Relaxed structures from a DFT study of the C vacancy at the C core of the basal 90° Shockley partial in SiC (P63mc)

They can include metastable forms and reference structures, such as a clean host or a free molecule. Learned potentials proposed many of the starting structures, and made any amorphous part.

The defect in the dipole's cell (C447Si448, charge +2), relaxed in r2SCAN:
895
Lattice="19.5527 -20.1928 -1.5565 17.7566 20.1928 1.5522 0 0 12.3107" pbc="T T T"
C 8.895 -5.5 -0.059
C 17.583 -17.964 -0.024
Si 19.37 -17.338 -0.023
C 19.456 -15.447 -0.021
Si 15.939 -14.797 -0.017
Si 21.24 -14.817 -0.023
C 15.972 -12.907 -0.015
C 21.284 -12.917 -0.019
Si 14.207 -12.282 -0.013
Si 19.512 -12.285 -0.017
Si 24.851 -12.301 -0.023
C 14.208 -10.407 -0.01
C 19.522 -10.394 -0.013
C 24.867 -10.394 -0.016
Si 12.434 -9.804 -0.013
Si 17.745 -9.766 -0.01
Si 23.084 -9.75 -0.014
Si 28.434 -9.756 -0.016
C 12.418 -7.929 -0.017
C 17.723 -7.873 -0.006
C 23.077 -7.841 -0.009
C 28.445 -7.829 -0.01
Si 8.884 -7.364 -0.032
Si 14.178 -7.292 -0.006
Si 19.492 -7.239 -0.006
Si 24.86 -7.193 -0.008
Si 30.238 -7.202 -0.018
C 14.133 -5.41 0
C 19.436 -5.349 -0.002
C 24.83 -5.283 -0.002
C 30.265 -5.287 -0.023
Si 10.656 -4.904 -0.015
Si 5.415 -4.796 -0.029
Si 15.878 -4.75 0.002
Si 21.202 -4.704 -0.005
Si 32.086 -4.687 -0.016
Si 26.62 -4.615 0.031
C 10.653 -3.071 0
C 5.526 -2.903 -0.017
C 15.76 -2.857 0.014
C 21.081 -2.808 -0.006
C 32.171 -2.783 -0.023
Si 13.976 -2.256 0.022
Si 3.804 -2.228 -0.008
Si 19.262 -2.196 0.003
Si 24.64 -2.113 0.014
Si 30.379 -2.107 -0.033
C 4.031 -0.334 0.018
C 19.041 -0.311 0.007
C 36.022 -0.302 -0.016
Si 17.226 0.311 0.025
C 26.564 -2.682 0.091
C 13.705 -0.371 0.067
Si 11.879 0.217 0.124
Si 27.167 0.537 0.371
Si 9.057 0.172 1.099
Si 8.03 -4.899 1.446
C 8.132 -2.975 1.407
Si 25.075 0.535 1.406
C 8.895 2.059 1.442
C 20.236 -17.976 1.518
Si 22.037 -17.353 1.516
C 22.12 -15.46 1.517
C 16.807 -15.433 1.52
Si 18.583 -14.806 1.518
Si 23.914 -14.839 1.511
C 13.326 -12.885 1.527
C 18.624 -12.911 1.521
C 23.953 -12.933 1.517
Si 16.857 -12.283 1.523
Si 22.176 -12.288 1.52
C 11.55 -10.414 1.529
C 16.862 -10.399 1.527
C 22.192 -10.39 1.525
C 27.541 -10.405 1.522
Si 9.774 -9.816 1.527
Si 15.088 -9.783 1.529
Si 20.409 -9.759 1.527
Si 25.761 -9.748 1.523
C 9.767 -7.941 1.517
C 15.066 -7.897 1.531
C 20.392 -7.86 1.532
C 25.764 -7.828 1.529
Si 11.543 -7.355 1.526
Si 16.828 -7.259 1.534
Si 22.169 -7.222 1.531
Si 27.551 -7.183 1.534
C 11.525 -5.493 1.527
C 6.27 -5.442 1.51
C 16.772 -5.372 1.539
C 22.118 -5.328 1.534
C 27.559 -5.265 1.546
Si 13.254 -4.797 1.537
Si 18.528 -4.725 1.538
Si 23.893 -4.672 1.535
Si 29.388 -4.653 1.53
C 2.913 -2.86 1.526
C 18.404 -2.832 1.541
C 23.772 -2.779 1.537
C 29.458 -2.757 1.529
Si 6.44 -2.266 1.495
Si 11.374 -2.335 1.539
Si 21.935 -2.173 1.537
Si 33.124 -2.172 1.52
C 6.855 -0.411 1.504
C 1.365 -0.311 1.536
C 21.684 -0.291 1.535
C 33.369 -0.28 1.493
Si 3.168 0.313 1.536
Si 19.885 0.33 1.547
Si 35.168 0.337 1.513
Si 29.928 0.394 1.52
C 3.355 2.203 1.53
C 19.717 2.222 1.548
Si 10.713 2.73 1.534
Si 5.169 2.817 1.515
Si 21.464 2.866 1.544
Si 31.858 2.892 1.538
C 10.665 4.638 1.539
C 5.246 4.708 1.525
C 16.057 4.709 1.548
C 21.39 4.751 1.548
C 31.921 4.778 1.539
Si 7.051 5.318 1.509
Si 12.456 5.307 1.545
Si 17.832 5.355 1.546
Si 28.424 5.453 1.547
C 7.077 7.232 1.528
C 12.436 7.218 1.544
C 17.794 7.251 1.545
C 23.116 7.284 1.549
C 28.424 7.32 1.543
Si 10.653 7.857 1.54
Si 16.009 7.869 1.545
Si 21.339 7.887 1.545
Si 26.65 7.91 1.549
C 10.658 9.773 1.542
C 16.007 9.765 1.544
C 21.33 9.769 1.543
C 26.644 9.776 1.542
Si 14.23 10.403 1.543
Si 19.559 10.398 1.542
Si 24.867 10.379 1.54
C 14.256 12.31 1.544
C 19.578 12.292 1.54
C 24.868 12.253 1.534
Si 16.044 12.932 1.543
Si 21.351 12.903 1.537
C 16.105 14.826 1.543
C 21.402 14.791 1.536
Si 17.899 15.453 1.541
C 18.02 17.35 1.543
Si 16.265 17.996 1.542
C 13.15 -2.9 1.557
Si 16.603 -2.217 1.552
Si 27.663 -2.091 1.606
C 16.363 -0.332 1.57
Si 14.537 0.282 1.6
C 14.364 2.172 1.563
C 30.083 2.287 1.555
C 24.907 2.387 1.553
Si 16.143 2.82 1.555
Si 26.66 2.989 1.602
C 26.662 4.846 1.574
Si 23.143 5.403 1.553
C 10.92 -0.473 1.656
C 28.157 -0.239 1.735
C 8.897 -5.449 3.038
C 5.553 -2.892 3.039
Si 8.927 -2.893 3.008
Si 24.681 -2.117 3.046
C 24.403 -0.235 3.003
C 30.824 -0.249 3.01
Si 5.903 0.276 3.014
Si 32.567 0.36 3.045
C 6.079 2.155 3.041
Si 7.911 2.738 2.975
C 7.954 4.643 3.035
C 17.578 -17.963 3.054
Si 19.366 -17.337 3.054
C 19.453 -15.446 3.056
Si 15.949 -14.784 3.06
Si 21.238 -14.816 3.054
C 15.978 -12.899 3.064
C 21.282 -12.916 3.058
Si 14.21 -12.284 3.067
Si 19.51 -12.285 3.061
Si 24.853 -12.301 3.054
C 14.21 -10.41 3.069
C 19.521 -10.394 3.066
C 24.868 -10.394 3.062
Si 12.437 -9.809 3.068
Si 17.743 -9.768 3.068
Si 23.084 -9.75 3.064
Si 28.434 -9.754 3.064
C 12.424 -7.938 3.066
C 17.721 -7.874 3.072
C 23.078 -7.841 3.068
C 28.445 -7.828 3.073
Si 8.888 -7.355 3.051
Si 14.181 -7.295 3.07
Si 19.491 -7.24 3.071
Si 24.86 -7.194 3.068
Si 30.238 -7.202 3.074
C 14.137 -5.413 3.074
C 19.434 -5.351 3.075
C 24.833 -5.286 3.07
C 30.267 -5.287 3.081
Si 10.7 -4.927 3.075
Si 5.427 -4.796 3.051
Si 15.88 -4.75 3.079
Si 21.2 -4.705 3.073
Si 32.093 -4.695 3.07
Si 26.623 -4.617 3.075
C 10.678 -3.036 3.106
C 15.761 -2.855 3.087
C 21.075 -2.813 3.074
C 32.19 -2.801 3.072
C 26.572 -2.685 3.078
Si 13.973 -2.253 3.098
Si 3.819 -2.228 3.052
Si 19.259 -2.198 3.08
Si 30.417 -2.111 3.066
C 13.639 -0.375 3.147
C 4.073 -0.335 3.051
C 19.031 -0.314 3.079
C 36.015 -0.3 3.063
Si 0.515 0.327 3.074
Si 17.232 0.311 3.093
Si 22.548 0.361 3.053
C 11.632 2.101 3.101
C 17.059 2.203 3.09
C 22.348 2.248 3.085
C 32.712 2.255 3.07
C 27.525 2.376 3.148
Si 13.44 2.776 3.099
Si 18.818 2.844 3.084
Si 24.066 2.929 3.103
Si 34.485 2.871 3.067
Si 29.276 2.996 3.09
C 13.364 4.673 3.087
C 18.734 4.73 3.084
C 24.026 4.802 3.102
C 29.299 4.849 3.081
Si 9.756 5.285 3.07
Si 15.15 5.333 3.087
Si 20.495 5.374 3.085
Si 25.779 5.442 3.108
Si 31.069 5.432 3.078
C 9.757 7.208 3.079
C 15.117 7.236 3.084
C 20.46 7.264 3.083
C 25.767 7.311 3.092
Si 7.978 7.871 3.07
Si 13.331 7.861 3.083
Si 18.68 7.879 3.083
Si 23.992 7.902 3.087
Si 29.31 7.911 3.082
C 13.332 9.766 3.082
C 18.673 9.768 3.081
C 23.984 9.774 3.081
Si 11.554 10.422 3.081
Si 16.899 10.401 3.081
Si 22.212 10.392 3.08
C 11.572 12.345 3.083
C 16.925 12.3 3.081
C 22.224 12.279 3.077
Si 18.704 12.922 3.079
Si 23.994 12.866 3.07
Si 13.37 12.953 3.081
C 18.766 14.814 3.079
C 13.418 14.853 3.081
Si 20.548 15.437 3.075
Si 15.228 15.469 3.08
C 15.339 17.368 3.079
Si 18.925 17.985 3.081
Si 11.738 0.198 3.206
Si 27.875 0.563 3.442
Si 29.972 0.538 4.468
C 8.804 2.106 4.526
C 20.236 -17.976 4.587
Si 22.035 -17.352 4.587
C 22.119 -15.46 4.589
C 16.805 -15.435 4.598
Si 18.582 -14.808 4.597
Si 23.913 -14.838 4.585
C 13.323 -12.893 4.606
C 18.624 -12.912 4.6
C 23.953 -12.932 4.591
Si 16.857 -12.283 4.604
Si 22.176 -12.288 4.596
C 11.551 -10.415 4.607
C 16.862 -10.399 4.607
C 22.192 -10.39 4.602
C 27.54 -10.405 4.599
Si 9.775 -9.82 4.602
Si 15.088 -9.782 4.608
Si 20.41 -9.758 4.605
Si 25.761 -9.746 4.601
C 9.771 -7.947 4.59
C 15.065 -7.896 4.611
C 20.394 -7.858 4.609
C 25.763 -7.825 4.607
Si 11.546 -7.359 4.608
Si 16.828 -7.259 4.612
Si 22.171 -7.219 4.608
Si 27.546 -7.173 4.612
C 6.257 -5.462 4.593
C 11.536 -5.496 4.618
C 16.773 -5.372 4.617
C 22.125 -5.322 4.611
C 27.537 -5.241 4.625
Si 8.015 -4.93 4.613
Si 13.274 -4.815 4.625
Si 18.528 -4.726 4.615
Si 23.904 -4.665 4.608
Si 29.342 -4.602 4.607
C 8.074 -3.042 4.566
C 2.921 -2.853 4.594
C 13.204 -2.931 4.641
C 18.406 -2.833 4.619
C 23.806 -2.763 4.601
C 29.341 -2.629 4.602
Si 6.404 -2.299 4.589
Si 16.609 -2.219 4.626
Si 21.946 -2.17 4.606
Si 33.135 -2.173 4.601
C 6.681 -0.39 4.606
C 1.399 -0.312 4.609
C 16.382 -0.334 4.629
C 21.683 -0.291 4.584
C 33.369 -0.282 4.598
Si 3.224 0.308 4.613
Si 14.571 0.284 4.646
Si 19.882 0.329 4.607
Si 35.166 0.339 4.604
Si 25.114 0.388 4.601
C 3.378 2.195 4.61
C 14.383 2.175 4.632
C 19.711 2.221 4.622
C 24.953 2.286 4.634
C 30.141 2.389 4.618
Si 10.712 2.708 4.623
Si 5.196 2.797 4.603
Si 16.154 2.824 4.628
Si 21.457 2.865 4.621
Si 31.891 2.934 4.612
C 10.653 4.623 4.62
C 5.256 4.694 4.605
C 16.064 4.712 4.625
C 21.387 4.752 4.623
C 26.66 4.833 4.649
C 31.941 4.807 4.614
Si 7.057 5.311 4.587
Si 12.455 5.303 4.624
Si 17.836 5.357 4.623
Si 23.136 5.416 4.628
Si 28.424 5.443 4.63
C 7.08 7.228 4.605
C 12.434 7.217 4.622
C 17.796 7.252 4.622
C 23.112 7.292 4.625
C 28.425 7.314 4.624
Si 10.653 7.861 4.616
Si 16.012 7.872 4.621
Si 21.337 7.89 4.622
Si 26.65 7.908 4.628
C 10.658 9.775 4.619
C 16.008 9.767 4.62
C 21.328 9.771 4.618
C 26.644 9.774 4.619
Si 14.231 10.406 4.62
Si 19.558 10.4 4.619
Si 24.87 10.381 4.618
C 14.256 12.313 4.62
C 19.58 12.294 4.617
C 24.873 12.263 4.611
Si 16.045 12.933 4.619
Si 21.353 12.905 4.615
C 16.105 14.828 4.618
C 21.411 14.796 4.611
Si 17.899 15.455 4.617
C 18.02 17.354 4.618
Si 16.263 17.997 4.618
Si 11.456 -2.393 4.68
Si 27.379 -2.062 4.673
Si 8.348 0.347 4.709
Si 26.666 2.971 4.675
C 26.891 -0.231 4.798
C 11.029 -0.56 4.883
C 9.538 -0.608 5.58
Si 9.004 -2.42 6.036
C 17.582 -17.965 6.128
Si 19.369 -17.339 6.128
C 19.455 -15.448 6.133
Si 15.939 -14.798 6.138
Si 21.239 -14.817 6.13
C 15.972 -12.908 6.141
C 21.284 -12.917 6.135
Si 14.208 -12.283 6.143
Si 19.511 -12.285 6.138
Si 24.85 -12.298 6.131
C 14.209 -10.408 6.146
C 19.522 -10.394 6.143
C 24.866 -10.392 6.139
Si 12.435 -9.807 6.149
Si 17.745 -9.767 6.145
Si 28.434 -9.754 6.139
Si 23.083 -9.749 6.141
C 17.722 -7.873 6.15
C 23.077 -7.84 6.146
C 28.445 -7.828 6.146
Si 8.889 -7.379 6.135
Si 19.492 -7.239 6.149
Si 24.859 -7.193 6.147
Si 30.238 -7.202 6.137
C 8.905 -5.525 6.12
C 30.265 -5.286 6.132
Si 5.411 -4.812 6.132
Si 21.202 -4.704 6.15
Si 32.086 -4.687 6.139
C 5.514 -2.915 6.113
C 21.081 -2.809 6.148
C 32.171 -2.783 6.132
Si 3.803 -2.236 6.142
Si 30.379 -2.107 6.122
C 24.227 -0.259 6.106
C 36.028 -0.302 6.131
C 30.647 -0.216 6.075
Si 0.516 0.326 6.138
Si 22.482 0.352 6.133
Si 32.5 0.37 6.116
C 32.7 2.256 6.148
Si 7.935 2.772 6.138
Si 34.481 2.868 6.147
C 7.957 4.663 6.13
Si 7.977 7.874 6.147
C 12.421 -7.933 6.152
Si 14.181 -7.295 6.154
C 14.141 -5.415 6.164
C 19.436 -5.349 6.153
C 24.83 -5.282 6.153
Si 10.664 -4.917 6.162
Si 15.886 -4.753 6.162
Si 26.62 -4.615 6.186
C 10.672 -3.082 6.179
C 15.781 -2.861 6.171
C 26.563 -2.682 6.246
Si 14.008 -2.259 6.184
Si 19.263 -2.197 6.156
Si 24.639 -2.113 6.169
C 13.784 -0.372 6.203
C 4.087 -0.341 6.182
C 19.041 -0.312 6.158
Si 17.228 0.311 6.174
C 6.102 2.148 6.164
C 11.688 2.117 6.161
C 17.057 2.203 6.171
C 22.339 2.247 6.156
C 27.512 2.354 6.227
Si 13.47 2.799 6.167
Si 18.818 2.841 6.165
Si 24.061 2.933 6.157
Si 29.267 2.944 6.173
C 13.378 4.688 6.164
C 18.734 4.729 6.163
C 24.023 4.804 6.16
C 29.292 4.818 6.167
Si 9.764 5.298 6.153
Si 15.159 5.341 6.162
Si 20.496 5.373 6.163
Si 25.779 5.44 6.181
Si 31.063 5.421 6.156
C 9.758 7.216 6.155
C 15.122 7.241 6.161
C 20.46 7.263 6.161
C 25.767 7.309 6.168
Si 13.335 7.864 6.159
Si 18.681 7.879 6.161
Si 23.992 7.9 6.163
Si 29.311 7.912 6.161
C 13.335 9.767 6.158
C 18.673 9.768 6.158
C 23.984 9.772 6.157
Si 11.557 10.419 6.159
Si 16.899 10.401 6.159
Si 22.209 10.388 6.157
C 11.578 12.334 6.161
C 16.924 12.301 6.158
C 22.219 12.272 6.154
Si 18.705 12.922 6.156
Si 23.988 12.855 6.153
Si 13.373 12.951 6.161
C 13.424 14.849 6.162
C 18.767 14.815 6.154
Si 20.55 15.438 6.15
Si 15.231 15.468 6.158
C 15.345 17.366 6.158
Si 18.932 17.985 6.153
Si 12.009 0.228 6.257
Si 5.935 0.259 6.251
Si 27.167 0.537 6.526
Si 9.432 0.219 7.443
C 8.076 -3.041 7.541
Si 8.032 -4.894 7.633
C 33.37 -0.281 7.645
Si 25.074 0.535 7.561
C 8.969 2.103 7.583
C 20.231 -17.978 7.669
Si 22.03 -17.353 7.668
C 22.117 -15.46 7.669
C 16.808 -15.434 7.675
Si 18.584 -14.807 7.673
Si 23.911 -14.836 7.664
C 13.327 -12.887 7.682
C 18.625 -12.912 7.676
C 23.952 -12.93 7.67
Si 16.858 -12.284 7.679
Si 22.176 -12.287 7.674
C 11.551 -10.419 7.687
C 16.863 -10.4 7.683
C 22.191 -10.39 7.68
C 27.54 -10.404 7.677
Si 9.776 -9.821 7.685
Si 15.089 -9.784 7.686
Si 20.409 -9.758 7.682
Si 25.761 -9.747 7.679
C 9.771 -7.953 7.677
C 15.068 -7.899 7.69
C 20.392 -7.859 7.687
C 25.764 -7.827 7.684
Si 11.539 -7.344 7.694
Si 16.83 -7.26 7.691
Si 22.168 -7.221 7.686
Si 27.551 -7.183 7.689
C 6.261 -5.456 7.668
C 11.52 -5.479 7.704
C 16.777 -5.373 7.698
C 22.118 -5.327 7.69
C 27.559 -5.265 7.701
Si 13.255 -4.798 7.701
Si 18.531 -4.726 7.695
Si 23.892 -4.672 7.69
Si 29.388 -4.653 7.685
C 2.904 -2.866 7.673
C 13.176 -2.903 7.717
C 18.412 -2.832 7.699
C 23.772 -2.779 7.693
C 29.459 -2.757 7.685
Si 6.377 -2.36 7.67
Si 11.415 -2.323 7.713
Si 16.615 -2.218 7.711
Si 21.934 -2.173 7.693
Si 33.125 -2.173 7.674
C 1.359 -0.314 7.677
C 16.383 -0.333 7.728
C 21.681 -0.291 7.69
Si 3.156 0.311 7.688
Si 19.881 0.329 7.703
Si 35.169 0.337 7.663
Si 29.928 0.394 7.675
C 3.354 2.199 7.681
C 14.375 2.177 7.721
C 19.715 2.221 7.704
C 30.083 2.287 7.71
C 24.906 2.387 7.708
Si 5.169 2.813 7.683
Si 10.759 2.772 7.689
Si 16.151 2.823 7.712
Si 21.462 2.865 7.699
Si 31.858 2.892 7.693
C 5.246 4.706 7.678
C 10.686 4.665 7.694
C 16.062 4.713 7.704
C 21.39 4.75 7.703
C 26.662 4.846 7.729
C 31.921 4.778 7.694
Si 7.047 5.328 7.67
Si 12.471 5.323 7.702
Si 17.835 5.356 7.702
Si 23.142 5.403 7.708
Si 28.424 5.453 7.702
C 7.076 7.239 7.682
C 12.442 7.229 7.699
C 17.795 7.252 7.7
C 23.116 7.284 7.703
C 28.425 7.319 7.699
Si 10.655 7.862 7.697
Si 16.012 7.872 7.7
Si 21.339 7.886 7.7
Si 26.65 7.909 7.705
C 10.659 9.776 7.697
C 16.008 9.766 7.698
C 21.329 9.767 7.697
C 26.644 9.775 7.697
Si 14.231 10.405 7.699
Si 19.558 10.397 7.697
Si 24.867 10.376 7.697
C 24.868 12.249 7.69
C 14.256 12.311 7.699
C 19.576 12.29 7.695
Si 16.044 12.932 7.697
Si 21.348 12.899 7.694
C 16.105 14.827 7.696
C 21.398 14.787 7.689
Si 17.9 15.453 7.693
C 18.022 17.351 7.691
Si 16.267 17.996 7.693
Si 27.663 -2.092 7.761
C 11.166 -0.426 7.777
Si 14.572 0.286 7.759
Si 26.659 2.989 7.758
C 6.754 -0.52 7.869
C 28.158 -0.239 7.89
C 8.264 -0.536 8.623
Si 8.812 -2.365 9.081
Si 7.925 2.74 9.137
C 17.578 -17.965 9.21
Si 19.365 -17.339 9.21
C 19.453 -15.447 9.211
Si 15.95 -14.785 9.216
Si 21.238 -14.816 9.209
C 15.979 -12.9 9.219
C 21.283 -12.917 9.213
Si 14.21 -12.284 9.223
Si 19.511 -12.286 9.216
Si 24.852 -12.302 9.209
C 14.21 -10.41 9.225
C 19.522 -10.394 9.221
C 24.867 -10.394 9.217
Si 12.437 -9.807 9.224
Si 17.744 -9.768 9.223
Si 23.084 -9.75 9.219
Si 28.434 -9.754 9.22
C 12.424 -7.936 9.224
C 17.722 -7.875 9.229
C 23.077 -7.841 9.224
C 28.444 -7.828 9.229
Si 8.886 -7.353 9.208
Si 14.181 -7.293 9.227
Si 19.492 -7.24 9.228
Si 24.86 -7.194 9.224
Si 30.238 -7.202 9.23
C 8.885 -5.488 9.188
C 14.138 -5.412 9.233
C 19.435 -5.351 9.233
C 24.833 -5.286 9.226
C 30.268 -5.287 9.237
Si 5.408 -4.819 9.214
Si 10.626 -4.845 9.219
Si 15.881 -4.75 9.237
Si 21.2 -4.705 9.23
Si 32.093 -4.695 9.225
Si 26.623 -4.617 9.23
C 5.501 -2.937 9.211
C 10.576 -2.945 9.23
C 15.77 -2.855 9.247
C 21.075 -2.813 9.232
C 32.191 -2.801 9.227
C 26.571 -2.686 9.233
Si 3.786 -2.243 9.215
Si 19.26 -2.198 9.239
Si 24.68 -2.117 9.201
Si 30.417 -2.111 9.221
C 3.968 -0.344 9.226
C 19.031 -0.314 9.24
C 36.009 -0.301 9.213
C 24.403 -0.235 9.159
C 30.825 -0.249 9.165
Si 0.504 0.324 9.223
Si 22.546 0.361 9.209
Si 32.569 0.36 9.199
C 6.06 2.141 9.197
C 22.347 2.248 9.24
C 32.713 2.254 9.225
Si 18.818 2.844 9.242
Si 34.486 2.87 9.221
Si 29.276 2.996 9.246
C 7.949 4.651 9.182
C 13.371 4.681 9.244
C 18.734 4.731 9.241
C 29.299 4.849 9.236
Si 9.755 5.289 9.227
Si 15.154 5.337 9.244
Si 20.496 5.374 9.241
Si 31.07 5.431 9.234
C 9.756 7.211 9.233
C 15.119 7.239 9.24
C 20.46 7.263 9.239
C 25.767 7.31 9.248
Si 7.977 7.873 9.226
Si 13.333 7.864 9.24
Si 18.681 7.879 9.239
Si 23.992 7.9 9.242
Si 29.311 7.909 9.239
C 13.332 9.768 9.239
C 18.672 9.767 9.236
C 23.983 9.77 9.236
Si 11.555 10.423 9.237
Si 16.899 10.4 9.237
Si 22.21 10.388 9.235
C 11.572 12.345 9.239
C 16.923 12.299 9.236
C 22.219 12.272 9.232
Si 18.702 12.919 9.235
Si 23.99 12.862 9.229
Si 13.37 12.953 9.237
C 18.761 14.811 9.232
C 13.419 14.853 9.236
Si 20.542 15.429 9.23
Si 15.229 15.469 9.235
C 15.341 17.367 9.232
Si 18.92 17.982 9.23
Si 13.987 -2.251 9.26
C 13.688 -0.369 9.317
Si 5.748 0.253 9.25
Si 17.232 0.311 9.259
C 11.653 2.12 9.261
C 17.058 2.204 9.25
C 27.525 2.376 9.303
Si 13.45 2.787 9.261
Si 24.066 2.929 9.258
C 24.026 4.802 9.257
Si 25.779 5.442 9.263
Si 11.826 0.225 9.372
Si 27.875 0.563 9.597
Si 8.297 0.221 10.415
Si 29.973 0.538 10.623
C 20.233 -17.976 10.747
Si 22.031 -17.351 10.745
C 22.118 -15.459 10.746
Si 23.913 -14.836 10.74
C 23.953 -12.931 10.747
C 9.769 -7.948 10.747
C 6.259 -5.459 10.75
C 11.514 -5.469 10.748
Si 8.017 -4.875 10.711
C 8.051 -3.011 10.665
Si 6.371 -2.29 10.743
C 21.684 -0.291 10.741
C 8.774 2.08 10.662
Si 7.054 5.308 10.742
C 16.806 -15.436 10.754
Si 18.583 -14.808 10.753
C 13.323 -12.893 10.761
C 18.624 -12.913 10.756
Si 16.858 -12.283 10.759
Si 22.176 -12.288 10.752
C 11.55 -10.416 10.761
C 16.862 -10.399 10.763
C 22.192 -10.39 10.757
C 27.539 -10.407 10.755
Si 9.775 -9.817 10.758
Si 15.088 -9.781 10.763
Si 20.41 -9.758 10.76
Si 25.761 -9.747 10.757
C 15.067 -7.895 10.766
C 20.394 -7.858 10.765
C 25.763 -7.826 10.763
Si 11.536 -7.337 10.751
Si 16.829 -7.259 10.768
Si 22.171 -7.219 10.764
Si 27.546 -7.174 10.768
C 16.773 -5.372 10.774
C 22.125 -5.322 10.767
C 27.537 -5.241 10.78
Si 13.256 -4.805 10.769
Si 18.528 -4.725 10.772
Si 23.904 -4.665 10.764
Si 29.342 -4.602 10.762
C 2.908 -2.861 10.762
C 13.179 -2.921 10.783
C 18.404 -2.832 10.778
C 23.807 -2.763 10.756
C 29.341 -2.629 10.757
Si 11.42 -2.369 10.794
Si 16.606 -2.217 10.788
Si 21.947 -2.17 10.763
Si 33.135 -2.174 10.757
Si 27.38 -2.062 10.828
C 6.562 -0.394 10.778
C 1.357 -0.314 10.77
C 16.375 -0.332 10.802
C 33.369 -0.282 10.754
Si 3.159 0.308 10.78
Si 14.56 0.286 10.829
Si 19.883 0.329 10.766
Si 35.166 0.337 10.76
Si 25.114 0.388 10.756
C 3.358 2.197 10.762
C 14.378 2.177 10.799
C 19.712 2.221 10.779
C 24.953 2.286 10.789
C 30.141 2.389 10.773
Si 10.666 2.688 10.768
Si 5.178 2.806 10.751
Si 16.151 2.823 10.789
Si 21.457 2.865 10.777
Si 31.892 2.934 10.767
Si 26.666 2.97 10.831
C 10.645 4.617 10.772
C 5.248 4.702 10.754
C 16.062 4.712 10.782
C 21.387 4.752 10.779
C 26.659 4.832 10.805
C 31.941 4.806 10.77
Si 12.447 5.297 10.778
Si 17.835 5.356 10.78
Si 23.136 5.415 10.784
Si 28.424 5.442 10.786
C 7.079 7.228 10.76
C 12.432 7.214 10.776
C 17.795 7.252 10.778
C 23.112 7.291 10.781
C 28.424 7.311 10.779
Si 10.652 7.859 10.773
Si 16.011 7.871 10.778
Si 21.337 7.889 10.778
Si 26.65 7.908 10.784
C 10.658 9.774 10.775
C 16.007 9.766 10.776
C 21.327 9.769 10.775
C 26.644 9.772 10.776
Si 14.231 10.406 10.777
Si 19.556 10.397 10.775
Si 24.868 10.379 10.774
C 14.255 12.312 10.776
C 19.574 12.289 10.773
C 24.869 12.255 10.767
Si 16.044 12.932 10.775
Si 21.346 12.897 10.771
C 16.103 14.827 10.774
C 21.393 14.782 10.768
Si 17.897 15.453 10.772
C 18.018 17.352 10.772
Si 16.261 17.996 10.772
C 10.983 -0.54 11.007
C 26.891 -0.231 10.953
C 9.435 -0.568 11.615
Si 8.992 -2.392 12.112
C 30.648 -0.216 12.23
Si 7.906 2.735 12.236
C 24.228 -0.259 12.261
Si 0.506 0.326 12.306
Si 5.865 0.277 12.33
Si 22.484 0.352 12.289
Si 32.501 0.37 12.273
C 11.649 2.106 12.324
C 6.064 2.162 12.296
C 17.056 2.203 12.329
C 22.34 2.247 12.311
C 32.701 2.255 12.304
Si 13.443 2.786 12.326
Si 18.818 2.841 12.321
Si 24.061 2.933 12.312
Si 29.267 2.944 12.328
Si 34.482 2.867 12.304
C 7.949 4.645 12.282
C 13.366 4.679 12.319
C 18.733 4.729 12.319
C 24.023 4.804 12.316
C 29.292 4.817 12.322
Si 9.752 5.284 12.305
Si 15.151 5.335 12.318
Si 20.496 5.373 12.319
Si 25.779 5.44 12.337
Si 31.063 5.42 12.311
C 9.756 7.208 12.311
C 15.118 7.237 12.316
C 20.46 7.263 12.318
C 25.767 7.309 12.324
Si 7.977 7.87 12.303
Si 13.331 7.859 12.315
Si 18.68 7.878 12.317
Si 23.992 7.9 12.319
Si 29.31 7.911 12.315
C 13.333 9.763 12.314
C 18.673 9.767 12.315
C 23.983 9.771 12.314
Si 11.556 10.417 12.314
Si 16.899 10.4 12.315
Si 22.21 10.389 12.313
C 11.578 12.333 12.317
C 16.923 12.299 12.314
C 22.219 12.272 12.309
Si 18.702 12.92 12.312
Si 23.99 12.863 12.306
Si 13.373 12.95 12.317
C 13.424 14.849 12.318
C 18.762 14.813 12.311
Si 20.544 15.433 12.309
Si 15.231 15.468 12.315
C 15.346 17.366 12.314
Si 18.921 17.983 12.315
C 27.512 2.354 12.382
